Relaxed crystal structures

Ba2TeI2 (R-3m), relaxed in HSE06+D3:
{"group": "R-3m", "cell": {"a": 4.97, "c": 31.926}, "sites": [["Ba", "6c", 0, 0, 0.3954], ["Te", "3a", 0, 0, 0], ["I", "6c", 0, 0, 0.2148]]}

Sr2TeI2 (R-3m), relaxed in HSE06+D3:
{"group": "R-3m", "cell": {"a": 4.663, "c": 31.6}, "sites": [["Sr", "6c", 0, 0, 0.3936], ["Te", "3a", 0, 0, 0], ["I", "6c", 0, 0, 0.2162]]}

Ca2TeI2 (R-3m), relaxed in HSE06+D3:
{"group": "R-3m", "cell": {"a": 4.411, "c": 31.151}, "sites": [["Ca", "6c", 0, 0, 0.3919], ["Te", "3a", 0, 0, 0], ["I", "6c", 0, 0, 0.2184]]}

Ca2TeCl2 (R-3m), relaxed in HSE06+D3:
{"group": "R-3m", "cell": {"a": 4.243, "c": 27.168}, "sites": [["Ca", "6c", 0, 0, 0.4035], ["Te", "3a", 0, 0, 0], ["Cl", "6c", 0, 0, 0.2166]]}
